Relaxed structures: Pnma GdScO3(110) on P212121 BaSiO3(001)

2 cells of GdScO3(110) on 4 of BaSiO3(001), with [001] along [210]; the film is strained by +0.2% and −4.5% in the plane and +1.7% along its normal. The learned potential PET-MAD placed the film on the substrate, for up to three pairs of terminations. DFT then relaxed up to 6 Å on each side of the interface, with the rest of the substrate held and the rest of the film rigid, and the same atoms of each slab alone.

The interface (24 Ba, 32 Gd, 168 O, 32 Sc and 24 Si atoms), relaxed in r2SCAN+rVV10:
280
Lattice="9.1388 5.5765 0 -9.1388 5.5765 0 0 0 50.4" pbc="T T F"
O -1.097 2.272 6.949
O 3.473 2.272 6.949
O -1.097 7.848 6.949
O 3.473 7.848 6.949
Ba -3.311 3.793 7.239
Ba 1.258 3.793 7.239
Ba 5.828 3.793 7.239
Ba 1.258 9.37 7.239
O -5.672 5.154 7.736
O -1.102 5.154 7.736
O 3.467 5.154 7.736
O 8.037 5.154 7.736
Si -0.798 1.128 8.005
Si -5.368 6.704 8.005
Si -0.798 6.704 8.005
Si 3.771 6.704 8.005
O 0.84 1.173 8.386
O -3.729 6.75 8.386
O 0.84 6.75 8.386
O 5.41 6.75 8.386
O -1.443 1.515 9.515
O -6.013 7.092 9.515
O -1.443 7.092 9.515
O 3.126 7.092 9.515
Si 1.502 1.656 9.834
Si -3.067 7.233 9.834
Si 1.502 7.233 9.834
Si 6.072 7.233 9.834
O -3.364 3.227 10.023
O 1.205 3.227 10.023
O -3.364 8.803 10.023
O 1.205 8.804 10.023
Ba -5.594 4.535 10.689
Ba -1.025 4.535 10.689
Ba 3.545 4.535 10.689
Ba -1.025 10.111 10.689
O -7.98 6.241 11.039
O -3.41 6.241 11.039
O 1.159 6.241 11.039
O 5.729 6.241 11.039
O -1.158 3.43 13.073
O 3.412 3.43 13.073
O -1.158 9.006 13.073
O 3.412 9.006 13.073
Ba 1.054 1.756 13.396
Ba -3.515 7.333 13.396
Ba 1.054 7.333 13.396
Ba 5.624 7.333 13.396
O -5.74 6.024 13.983
O -1.171 6.024 13.983
O 3.398 6.024 13.983
O 7.968 6.024 13.983
Si -6.04 4.471 14.247
Si -1.471 4.471 14.247
Si 3.098 4.471 14.247
Si -1.471 10.048 14.247
O -3.093 4.358 14.615
O 1.476 4.358 14.615
O 6.045 4.358 14.615
O 1.476 9.934 14.615
O -5.378 4.007 15.705
O -0.809 4.007 15.705
O 3.761 4.007 15.705
O -0.809 9.584 15.705
Si -3.756 3.893 16.074
Si 0.814 3.893 16.074
Si 5.383 3.893 16.074
Si 0.814 9.47 16.074
O -3.456 2.341 16.337
O 1.114 2.341 16.337
O -3.456 7.917 16.337
O 1.114 7.917 16.337
Ba -1.231 1.032 16.924
Ba -5.8 6.609 16.924
Ba -1.231 6.609 16.924
Ba 3.339 6.609 16.924
O -8.012 4.935 17.247
O -3.443 4.935 17.247
O 1.127 4.935 17.247
O 5.696 4.935 17.247
O -0.452 2.003 19.186
O 3.202 7.868 19.276
O 3.443 5.2 19.447
O 3.402 2.092 19.538
Ba -3.441 3.752 19.489
O -0.961 7.719 19.48
Ba 5.789 3.846 19.554
Ba 1.265 3.861 19.627
Ba 1.213 9.429 19.68
O 7.95 5.128 20.001
O -1.44 5.148 20.146
Si 3.635 6.607 20.163
O 5.286 6.794 20.33
Si -0.669 1.003 20.402
O -5.249 5.201 20.499
Si -0.89 6.585 20.609
Si -5.303 6.774 20.802
O 0.67 6.238 21.094
O 0.657 0.673 21.355
O -3.933 7.54 21.424
O -1.646 1.77 21.483
O 3.095 6.581 21.716
Si 5.957 6.887 21.827
O -1.529 7.065 22.074
O -6.202 6.977 22.177
Si 1.572 6.881 22.349
O 1.33 8.471 22.35
O 5.854 5.473 22.541
Si 1.383 1.409 22.672
O -3.72 2.529 22.722
O 0.909 2.946 22.767
Ba -1.509 4.217 22.837
Si -3.04 7.117 22.803
Ba -0.873 9.896 23.046
Ba 3.629 3.983 23.056
O -3.538 5.678 23.243
Ba -5.671 4.19 23.332
O 1.458 6.033 23.705
O -2.97 8.297 23.895
O -7.877 6.029 23.971
Gd 5.463 6.702 24.722
O -1.468 2.413 24.896
O 2.723 2.655 25.045
Gd 0.561 3.409 25.113
O 3.882 5.247 25.119
O 7.165 5.213 25.083
O 3.564 8.04 25.227
O -1.08 5.066 25.353
Sc 2.306 6.503 25.708
Sc -6.755 6.468 25.997
Sc -2.419 9.064 26.034
Sc -2.395 3.776 26.184
O 1.362 4.742 26.664
Gd -1.124 0.8 26.831
O -3.992 4.76 26.796
O 5.909 7.447 26.757
O 0.973 7.613 26.773
O 0.868 1.89 26.93
Gd 3.48 3.813 26.91
O -7.091 4.824 27.169
O -2.446 7.411 27.193
O 5.557 4.436 27.344
Gd -0.594 6.17 27.325
O -0.964 9.734 27.274
O -5.521 7.129 27.367
Gd 3.69 8.8 27.418
O -1.224 3.665 27.749
O 3.351 6.356 27.667
Sc -3.842 6.293 28.199
Sc 0.72 9.137 28.178
Sc 0.699 3.569 28.407
Sc 5.266 6.301 28.369
O 7.213 6.214 28.933
O 2.591 3.473 28.976
O 0.449 5.379 29.239
Gd -6.895 6.512 29.189
Gd -2.336 9.257 29.197
O -4.14 2.568 29.254
O 2.256 8.406 29.427
O -2.369 5.598 29.518
O -0.515 7.993 29.51
O -5.147 5.229 29.553
O -3.983 7.847 29.698
O 0.601 10.655 29.679
Gd -2.163 3.395 29.845
Gd 2.449 6.188 29.803
O 0.143 2.405 29.986
O 4.697 5.204 30.027
Sc -0.786 0.665 30.652
Sc -5.357 3.454 30.65
Sc 3.784 3.454 30.652
Sc -0.787 6.243 30.65
O -6.286 7.258 31.291
O -1.716 10.046 31.291
Gd -4.029 6.326 31.503
Gd 0.54 9.114 31.503
O -2.234 1.858 31.579
O 2.336 4.646 31.579
O -3.827 4.151 31.847
O -0.959 4.431 31.77
O 0.743 6.939 31.847
O 3.61 7.219 31.77
Gd 0.803 3.159 32.119
O -6.624 4.299 32.089
Gd 5.372 5.948 32.119
O -2.055 7.087 32.089
O 0.334 0.729 32.405
O 4.904 3.517 32.405
Sc -2.283 3.405 33.015
Sc -6.854 6.192 33.013
Sc 2.287 6.193 33.015
Sc -2.284 8.98 33.013
O -4.902 6.081 33.626
O -0.333 8.869 33.626
O 2.057 2.507 33.942
Gd -5.369 3.649 33.908
O 6.627 5.295 33.942
Gd -0.799 6.437 33.908
O -0.743 2.659 34.185
O 3.827 5.447 34.185
O -3.607 2.379 34.257
O 0.962 5.167 34.257
Gd -0.537 0.482 34.527
Gd 4.032 3.271 34.527
O -2.33 4.949 34.456
O 2.239 7.738 34.456
O -7.419 5.127 34.738
O -2.85 7.916 34.738
Sc 0.789 3.357 35.377
Sc -3.779 6.144 35.378
Sc 5.358 6.145 35.377
Sc 0.79 8.933 35.378
O -4.709 4.372 36.018
O -0.14 7.161 36.018
Gd -2.453 3.44 36.229
Gd 2.116 6.229 36.229
O -5.227 7.337 36.305
O -0.657 10.125 36.305
O 0.617 1.545 36.496
O 5.187 4.333 36.496
O 2.319 4.054 36.573
O 6.888 6.842 36.573
O -0.478 4.201 36.816
Gd -6.76 5.85 36.845
O 4.091 6.99 36.816
Gd -2.19 8.638 36.845
O -2.659 6.208 37.131
O 1.911 8.996 37.131
Sc -0.707 0.519 37.741
Sc -5.277 3.306 37.739
Sc 3.863 3.307 37.741
Sc -0.708 6.094 37.739
O -3.336 3.183 38.296
O 1.234 5.971 38.296
Gd 0.798 3.513 38.583
O -5.496 5.175 38.647
Gd 5.368 6.301 38.583
O -0.927 7.963 38.647
O 2.557 2.254 38.934
O 7.127 5.043 38.934
O -8.246 5.433 38.873
O -3.677 8.222 38.873
O -0.784 2.09 39.123
O 3.786 4.878 39.123
Gd -3.558 6.037 39.195
Gd 1.012 8.825 39.195
O -1.316 5.015 39.442
O 3.253 7.803 39.442
Sc -2.234 3.263 39.986
Sc 2.335 6.051 39.986
Sc -6.706 6.068 40.163
Sc -2.137 8.856 40.163
O 1.432 4.287 40.66
O 6.002 7.075 40.66
Gd -0.751 0.661 40.915
Gd 3.819 3.449 40.915
O -3.689 4.389 41.077
O -5.07 6.831 41.08
O 0.88 7.178 41.077
O -0.5 9.619 41.08
O -2.343 6.965 41.152
O 2.227 9.753 41.152
O 1.19 1.342 41.527
O 5.759 4.13 41.527
Gd -0.661 5.579 41.574
Gd 3.909 8.367 41.574
O -0.983 3.259 41.7
O 3.586 6.047 41.7
Sc 1.114 3.17 42.326
Sc -3.656 6.038 42.279
Sc 5.684 5.958 42.326
Sc 0.913 8.827 42.279
O 2.945 3.636 42.968
O 7.514 6.424 42.968
O 0.542 4.905 43.341
O 5.112 7.693 43.341
O -2.345 5.178 43.419
O 2.225 7.966 43.419
Gd -2.137 3.017 43.492
Gd 2.432 5.805 43.492

The strained slab of Pnma GdScO3(110) alone (32 Gd, 96 O and 32 Sc atoms), relaxed in r2SCAN+rVV10:
160
Lattice="9.1388 5.5765 0 -9.1388 5.5765 0 0 0 32" pbc="T T F"
Gd 0.596 3.699 6.614
Gd 5.166 6.487 6.614
O -1.11 2.432 6.787
O 2.405 2.442 6.786
O 3.459 5.22 6.787
O 6.974 5.23 6.786
O -1.055 5.184 7.158
O 3.515 7.973 7.158
Sc -2.299 3.786 7.826
Sc 2.27 6.574 7.826
Sc -6.759 6.417 7.912
Sc -2.19 9.205 7.912
O 1.304 4.664 8.454
O 5.873 7.452 8.454
Gd -1.125 0.963 8.587
Gd 3.444 3.751 8.587
O -3.812 4.812 8.629
O 0.758 7.601 8.629
O -7.025 4.739 9.031
O -2.456 7.527 9.031
O 0.951 1.713 9.058
O 5.521 4.501 9.058
O -5.474 7.133 9.134
O -0.904 9.922 9.134
Gd -5.298 3.329 9.216
Gd -0.729 6.117 9.216
O -1.235 3.583 9.507
O 3.334 6.371 9.507
Sc -3.821 6.338 10.026
Sc 0.748 9.127 10.026
Sc 0.714 3.531 10.176
Sc 5.284 6.32 10.176
O 2.639 3.517 10.734
O 7.208 6.306 10.734
Gd -6.92 6.514 11.012
Gd -2.351 9.302 11.012
O -4.12 2.575 11.061
O 0.45 5.363 11.061
O -5.113 5.239 11.343
O -2.311 5.609 11.261
O -0.544 8.028 11.343
O 2.258 8.398 11.261
O -3.958 7.865 11.529
O 0.612 10.653 11.529
Gd -2.132 3.391 11.632
Gd 2.437 6.179 11.632
O 0.162 2.425 11.827
O 4.731 5.213 11.827
Sc -0.781 0.68 12.463
Sc -5.352 3.469 12.462
Sc 3.788 3.468 12.463
Sc -0.783 6.258 12.462
O -6.281 7.273 13.103
O -1.711 10.061 13.103
Gd -4.025 6.341 13.314
Gd 0.545 9.129 13.314
O -2.229 1.872 13.39
O 2.34 4.661 13.39
O -0.954 4.446 13.581
O 3.615 7.234 13.581
O -3.822 4.166 13.658
O 0.748 6.954 13.658
Gd 0.808 3.174 13.931
O -6.619 4.314 13.9
Gd 5.377 5.962 13.931
O -2.05 7.102 13.9
O 0.339 0.744 14.216
O 4.909 3.532 14.216
Sc -2.278 3.419 14.826
Sc -6.849 6.206 14.824
Sc 2.291 6.208 14.826
Sc -2.279 8.995 14.824
O -4.898 6.096 15.437
O -0.328 8.884 15.437
Gd -5.364 3.664 15.72
Gd -0.794 6.452 15.72
O 2.062 2.522 15.754
O 6.631 5.31 15.754
O -0.738 2.674 15.996
O 3.832 5.462 15.996
O -3.602 2.394 16.069
O 0.967 5.182 16.069
Gd -0.532 0.497 16.338
Gd 4.037 3.285 16.338
O -2.326 4.964 16.267
O 2.244 7.753 16.267
O -7.415 5.142 16.549
O -2.845 7.931 16.549
Sc 0.794 3.372 17.188
Sc -3.774 6.159 17.189
Sc 5.363 6.16 17.188
Sc 0.795 8.947 17.189
O -4.704 4.387 17.829
O -0.135 7.175 17.829
Gd -2.448 3.455 18.041
Gd 2.121 6.244 18.041
O -5.222 7.352 18.116
O -0.653 10.14 18.116
O 0.622 1.56 18.308
O 5.192 4.348 18.308
O 2.324 4.068 18.385
O 6.893 6.857 18.385
O -0.473 4.216 18.627
O 4.096 7.005 18.627
Gd -6.755 5.865 18.657
Gd -2.186 8.653 18.657
O -2.654 6.223 18.943
O 1.915 9.011 18.943
Sc -0.702 0.534 19.552
Sc -5.272 3.321 19.55
Sc 3.868 3.322 19.552
Sc -0.703 6.109 19.55
O -3.331 3.197 20.108
O 1.238 5.986 20.108
Gd 0.803 3.528 20.394
Gd 5.373 6.316 20.394
O -5.491 5.19 20.458
O -0.922 7.978 20.458
O 2.562 2.269 20.745
O 7.131 5.057 20.745
O -8.241 5.448 20.685
O -3.672 8.236 20.685
O -0.779 2.105 20.934
O 3.791 4.893 20.934
Gd -3.553 6.052 21.006
Gd 1.016 8.84 21.006
O -1.311 5.029 21.253
O 3.258 7.818 21.253
Sc -2.229 3.278 21.798
Sc 2.34 6.066 21.798
Sc -6.701 6.083 21.974
Sc -2.132 8.871 21.974
O 1.437 4.302 22.472
O 6.006 7.09 22.472
Gd -0.746 0.676 22.727
Gd 3.823 3.464 22.727
O -3.684 4.404 22.889
O -5.065 6.845 22.891
O 0.885 7.192 22.889
O -0.495 9.633 22.891
O -2.338 6.98 22.963
O 2.232 9.768 22.963
O 1.195 1.356 23.338
O 5.764 4.145 23.338
Gd -0.656 5.594 23.385
Gd 3.914 8.382 23.385
O -0.978 3.274 23.511
O 3.591 6.062 23.511
Sc 1.119 3.184 24.137
Sc 5.689 5.973 24.137
Sc -3.652 6.053 24.09
Sc 0.918 8.842 24.09
O 2.95 3.651 24.78
O 7.519 6.439 24.78
O 0.547 4.919 25.152
O -2.34 5.193 25.23
O 5.117 7.708 25.152
O 2.23 7.981 25.23
Gd -2.132 3.032 25.304
Gd 2.437 5.82 25.304

The interface (24 Ba, 32 Gd, 168 O, 32 Sc and 24 Si atoms), relaxed in r2SCAN+rVV10:
280
Lattice="9.1388 5.5765 0 -9.1388 5.5765 0 0 0 50.4" pbc="T T F"
O -1.097 2.272 6.783
O 3.473 2.272 6.783
O -1.097 7.848 6.783
O 3.473 7.848 6.783
Ba -3.311 3.793 7.073
Ba 1.258 3.793 7.073
Ba 5.828 3.793 7.073
Ba 1.258 9.37 7.073
O -5.672 5.154 7.57
O -1.102 5.154 7.57
O 3.467 5.154 7.57
O 8.037 5.154 7.57
Si -0.798 1.128 7.839
Si -5.368 6.704 7.839
Si -0.798 6.704 7.839
Si 3.771 6.704 7.839
O 0.84 1.173 8.22
O -3.729 6.75 8.22
O 0.84 6.75 8.22
O 5.41 6.75 8.22
O -1.443 1.515 9.349
O -6.013 7.092 9.349
O -1.443 7.092 9.349
O 3.126 7.092 9.349
Si 1.502 1.656 9.668
Si -3.067 7.233 9.668
Si 1.502 7.233 9.668
Si 6.072 7.233 9.668
O -3.364 3.227 9.857
O 1.205 3.227 9.857
O -3.364 8.803 9.857
O 1.205 8.804 9.857
Ba -5.594 4.535 10.523
Ba -1.025 4.535 10.523
Ba 3.545 4.535 10.523
Ba -1.025 10.111 10.523
O -7.98 6.241 10.872
O -3.41 6.241 10.872
O 1.159 6.241 10.872
O 5.729 6.241 10.872
O -1.158 3.43 12.907
O 3.412 3.43 12.907
O -1.158 9.006 12.907
O 3.412 9.006 12.907
Ba 1.054 1.756 13.23
Ba -3.515 7.333 13.23
Ba 1.054 7.333 13.23
Ba 5.624 7.333 13.23
O -5.74 6.024 13.817
O -1.171 6.024 13.817
O 3.398 6.024 13.817
O 7.968 6.024 13.817
Si -6.04 4.471 14.08
Si -1.471 4.471 14.08
Si 3.098 4.471 14.08
Si -1.471 10.048 14.08
O -3.093 4.358 14.449
O 1.476 4.358 14.449
O 6.045 4.358 14.449
O 1.476 9.934 14.449
O -5.378 4.007 15.539
O -0.809 4.007 15.539
O 3.761 4.007 15.539
O -0.809 9.584 15.539
Si -3.756 3.893 15.907
Si 0.814 3.893 15.907
Si 5.383 3.893 15.907
Si 0.814 9.47 15.907
O -3.456 2.341 16.171
O 1.114 2.341 16.171
O -3.456 7.917 16.171
O 1.114 7.917 16.171
Ba -1.231 1.032 16.758
Ba -5.8 6.609 16.758
Ba -1.231 6.609 16.758
Ba 3.339 6.609 16.758
O -8.012 4.935 17.081
O -3.443 4.935 17.081
O 1.127 4.935 17.081
O 5.696 4.935 17.081
O 3.583 8.027 18.912
O -1.432 7.91 19.122
O 3.274 5.398 19.341
O 8.157 5.384 19.275
Ba -3.22 3.753 19.41
Ba 5.789 4.012 19.42
Ba 1.423 9.578 19.39
O 3.159 2.081 19.472
Ba 1.178 3.973 19.506
Si 3.712 6.804 19.944
O -0.86 2.376 20.002
O -1.151 5.407 19.972
O -5.249 5.183 20.26
O 5.312 6.579 20.322
Si -0.983 6.963 20.324
Si -0.78 0.85 20.466
Si -5.41 6.726 20.646
O 0.58 7.402 20.674
O 0.638 0.402 21.262
O -4.076 7.545 21.261
O 3.012 7.274 21.358
O 7.352 6.106 21.746
O -1.641 7.29 21.838
Si 5.861 6.795 21.893
O -3.317 2.801 22.045
O 1.321 5.281 21.995
Si 1.514 6.865 21.976
O -6.246 6.748 22.094
Ba -1.216 4.289 22.534
Si 1.347 1.073 22.615
Si -3.127 7.12 22.586
Ba 3.307 3.798 22.816
O 5.078 5.85 22.912
O 0.821 2.539 22.957
Ba -5.44 3.939 22.952
O -3.404 5.629 23.033
O 1.309 7.806 23.249
Ba -0.706 9.529 23.382
O -3.175 8.255 23.745
O -7.836 5.595 23.839
O -1.705 2.607 24.586
O 2.947 5.149 24.76
O -0.221 5.317 25.079
Gd 4.887 6.049 25.123
O 4.358 8.264 25.126
Gd 0.317 3.125 25.194
O 7.004 4.86 25.324
O 2.458 2.163 25.384
Sc 1.562 5.911 25.851
Sc -7.465 5.986 25.938
Sc -3.021 8.7 25.897
Sc -2.938 3.079 25.973
O -3.515 6.864 26.538
O 1.048 9.672 26.471
O 0.215 1.472 26.816
O 4.803 4.293 26.812
Gd -1.457 5.984 26.906
Gd 3.118 8.809 26.97
O 1.384 4.233 27.129
O 6.001 6.969 27.093
O -1.437 3.763 27.248
O 3.125 6.585 27.197
Gd 7.728 5.585 27.316
O 0.474 6.909 27.33
Gd 3.154 2.897 27.353
O -4.074 4.122 27.39
O -1.72 8.733 27.536
O -6.279 5.949 27.596
Sc -4.323 5.968 28.213
Sc 0.23 8.736 28.183
Sc 0.141 3.052 28.335
Sc 4.702 5.843 28.301
O -2.433 5.835 28.961
O 2.105 8.623 28.972
Gd -2.906 3.359 29.202
Gd 1.655 6.14 29.155
O -4.628 7.776 29.173
O -0.069 10.546 29.156
O 1.741 2.36 29.422
O 6.31 5.151 29.405
O 3.44 4.807 29.53
O -1.119 2.027 29.572
O 0.087 4.629 29.69
O 4.647 7.419 29.669
Gd -7.178 5.708 29.767
Gd -2.596 8.499 29.754
O -4.928 4.785 29.984
O -0.359 7.576 29.964
Sc 3.277 3.035 30.638
Sc -1.291 5.822 30.639
Sc 7.846 5.823 30.638
Sc 3.279 8.611 30.639
O -2.221 4.05 31.279
O 2.348 6.839 31.279
Gd 0.035 3.118 31.491
Gd 4.604 5.907 31.491
O -2.739 7.015 31.566
O 1.831 9.803 31.566
O 0.238 0.943 31.834
O 4.807 3.732 31.834
O -6.034 6.8 31.757
O -1.464 9.588 31.757
O 2.01 3.879 32.077
Gd -4.272 5.528 32.106
O 6.579 6.668 32.077
Gd 0.298 8.316 32.106
O -4.74 3.098 32.392
O -0.171 5.886 32.392
Sc -2.789 2.984 33
Sc -7.357 5.773 33.002
Sc 1.78 5.772 33
Sc -2.788 8.562 33.002
O -0.838 2.873 33.613
O 3.731 5.662 33.613
Gd 3.265 3.229 33.896
O -3.017 4.876 33.93
Gd 7.835 6.018 33.896
O 1.552 7.664 33.93
O -5.817 5.028 34.172
O -4.112 7.536 34.245
O -1.248 7.816 34.172
O 0.457 10.324 34.245
O 1.734 1.742 34.443
O 6.303 4.53 34.443
Gd -1.042 5.639 34.514
Gd 3.527 8.428 34.514
O 1.215 4.708 34.725
O 5.784 7.496 34.725
Sc 0.285 2.937 35.365
Sc -4.285 5.726 35.364
Sc 4.855 5.725 35.365
Sc 0.284 8.514 35.364
O -0.645 1.165 36.005
O 3.925 3.953 36.005
Gd -7.527 5.809 36.217
Gd -2.958 8.598 36.217
O -1.162 4.129 36.292
O 3.407 6.917 36.292
O -4.457 3.914 36.484
O 0.112 6.702 36.484
O -2.755 6.422 36.561
O 1.814 9.211 36.561
Gd -2.695 2.642 36.833
Gd 1.874 5.431 36.833
O -5.553 6.57 36.803
O -0.983 9.359 36.803
O 1.406 3.001 37.119
O 5.975 5.789 37.119
Sc 3.357 2.886 37.726
Sc -1.212 5.676 37.728
Sc 7.926 5.675 37.726
Sc 3.358 8.464 37.728
O -8.371 5.574 38.322
O -3.802 8.363 38.322
O -1.482 1.968 38.623
O 3.087 4.757 38.623
Gd -4.296 5.964 38.6
Gd 0.274 8.752 38.6
O 0.335 4.905 38.758
O 4.905 7.694 38.758
O -2.554 4.645 38.995
O 2.015 7.433 38.995
Gd 0.512 2.714 39.176
Gd 5.081 5.502 39.176
O -5.779 4.426 39.269
O -1.21 7.214 39.269
O 2.843 1.801 39.391
O 7.413 4.589 39.391
Sc -2.812 2.794 39.989
Sc 1.757 5.582 39.989
Sc -7.179 5.664 40.142
Sc -2.61 8.453 40.142
O -3.607 6.666 40.776
O 0.963 9.454 40.776
O 0.489 1.245 40.852
O 5.058 4.033 40.852
Gd -1.526 5.511 41.042
Gd 3.044 8.299 41.042
O 1.57 3.804 41.064
O 6.14 6.592 41.064
O -1.254 3.371 41.208
O 3.315 6.159 41.208
Gd 3.451 2.736 41.431
Gd 8.021 5.524 41.431
O -4.155 3.574 41.492
O 0.414 6.362 41.492
O -6.173 6.187 41.984
O -1.603 8.976 41.984
Sc -4.346 5.438 42.195
Sc 0.223 8.226 42.195
Sc 0.272 2.705 42.428
Sc 4.842 5.493 42.428
O -2.631 5.119 43.016
O 1.938 7.907 43.016
O -1.029 1.367 43.149
Gd -2.716 2.744 43.136
O 3.541 4.155 43.149
Gd 1.854 5.532 43.136
O 0.379 4.168 43.667
O 4.948 6.956 43.667

The strained slab of Pnma GdScO3(110) alone (32 Gd, 96 O and 32 Sc atoms), relaxed in r2SCAN+rVV10:
160
Lattice="9.1388 5.5765 0 -9.1388 5.5765 0 0 0 33.6" pbc="T T F"
O -1.675 2.394 7.281
O 2.892 5.183 7.279
Gd 0.212 3.178 7.793
O -0.207 5.345 7.776
Gd 4.78 5.965 7.794
O 4.363 8.133 7.775
O 2.251 2.055 7.957
O 6.818 4.841 7.955
Sc -2.973 3.034 8.53
Sc 1.595 5.823 8.53
Sc -7.519 5.973 8.746
Sc -2.951 8.76 8.746
O -3.482 6.854 9.107
O 1.085 9.645 9.107
O 0.177 1.486 9.528
O 4.746 4.273 9.528
Gd -1.425 5.959 9.543
Gd 3.143 8.746 9.541
O -1.443 3.744 9.841
O 1.376 4.189 9.774
O 3.128 6.532 9.838
O 5.947 6.975 9.774
Gd 3.105 2.853 9.943
Gd 7.677 5.64 9.939
O -4.091 4.133 9.998
O 0.481 6.924 9.997
O -6.288 6.025 10.274
O -1.718 8.812 10.273
Sc -4.306 5.976 10.842
Sc 0.264 8.766 10.843
Sc 0.117 3.054 10.985
Sc 4.688 5.842 10.985
O -2.441 5.843 11.603
O 2.129 8.632 11.602
Gd -2.925 3.368 11.822
Gd 1.645 6.157 11.821
O -4.632 7.801 11.786
O -0.062 10.59 11.785
O 1.729 2.381 12.078
O 6.299 5.168 12.078
O -1.143 2.049 12.23
O 3.427 4.836 12.228
O 0.072 4.648 12.329
O 4.641 7.435 12.329
Gd -7.177 5.737 12.439
Gd -2.608 8.525 12.439
O -4.928 4.81 12.623
O -0.358 7.598 12.622
Sc 3.273 3.052 13.286
Sc -1.295 5.839 13.287
Sc 7.842 5.84 13.286
Sc 3.274 8.627 13.287
O -2.226 4.067 13.927
O 2.344 6.855 13.927
Gd 0.031 3.135 14.139
Gd 4.6 5.923 14.139
O -2.743 7.031 14.214
O 1.826 9.819 14.214
O -6.038 6.816 14.406
O -1.468 9.604 14.406
O 0.233 0.96 14.483
O 4.803 3.748 14.483
O 2.005 3.896 14.725
O 6.575 6.684 14.725
Gd -4.276 5.545 14.755
Gd 0.293 8.333 14.755
O -4.745 3.115 15.041
O -0.175 5.903 15.041
Sc -2.793 3 15.649
Sc 1.776 5.789 15.649
Sc -7.362 5.79 15.65
Sc -2.792 8.578 15.65
O -0.842 2.89 16.262
O 3.727 5.678 16.262
Gd 3.261 3.246 16.544
Gd 7.83 6.034 16.544
O -3.022 4.892 16.578
O 1.548 7.681 16.578
O -5.821 5.044 16.82
O -1.252 7.833 16.82
O -4.117 7.553 16.893
O 0.453 10.341 16.893
O 1.73 1.758 17.091
O 6.299 4.547 17.091
Gd -1.046 5.656 17.163
Gd 3.523 8.444 17.163
O 1.21 4.725 17.373
O 5.78 7.513 17.373
Sc 0.281 2.953 18.014
Sc -4.29 5.742 18.012
Sc 4.851 5.742 18.014
Sc 0.28 8.531 18.012
O -0.649 1.181 18.653
O 3.92 3.97 18.653
O -1.167 4.146 18.941
Gd -7.532 5.826 18.865
O 3.403 6.934 18.941
Gd -2.962 8.614 18.865
O -4.462 3.931 19.132
O 0.108 6.719 19.132
O -2.76 6.439 19.209
O 1.81 9.227 19.209
Gd -2.7 2.659 19.481
Gd 1.87 5.447 19.481
O -5.557 6.587 19.451
O -0.988 9.375 19.451
O 1.401 3.017 19.767
O 5.971 5.805 19.767
Sc 3.352 2.903 20.375
Sc -1.216 5.692 20.377
Sc 7.922 5.691 20.375
Sc 3.354 8.481 20.377
O -8.376 5.591 20.971
O -3.806 8.379 20.971
Gd -4.3 5.98 21.248
Gd 0.269 8.769 21.248
O -1.487 1.985 21.271
O 3.083 4.773 21.271
O 0.331 4.922 21.406
O 4.9 7.71 21.406
O -2.559 4.662 21.643
O 2.011 7.45 21.643
Gd 0.507 2.73 21.824
Gd 5.077 5.519 21.824
O -5.784 4.443 21.918
O -1.214 7.231 21.918
O 2.839 1.817 22.04
O 7.408 4.606 22.04
Sc -2.817 2.811 22.637
Sc 1.752 5.599 22.637
Sc -7.184 5.681 22.791
Sc -2.614 8.469 22.791
O -3.611 6.683 23.424
O 0.958 9.471 23.424
O 0.484 1.261 23.5
O 5.054 4.05 23.5
O 1.566 3.82 23.712
Gd -1.53 5.527 23.691
O 6.135 6.608 23.712
Gd 3.039 8.315 23.691
O -1.258 3.387 23.856
O 3.311 6.176 23.856
Gd 3.447 2.753 24.079
O -4.159 3.59 24.141
Gd 8.016 5.541 24.079
O 0.41 6.379 24.141
O -6.177 6.204 24.633
O -1.608 8.992 24.633
Sc -4.351 5.454 24.843
Sc 0.219 8.242 24.843
Sc 0.268 2.721 25.076
Sc 4.837 5.51 25.076
O -2.635 5.136 25.664
O 1.934 7.924 25.664
O -1.033 1.383 25.798
Gd -2.72 2.76 25.785
O 3.536 4.172 25.798
Gd 1.849 5.549 25.785
O 0.374 4.185 26.315
O 4.944 6.973 26.315
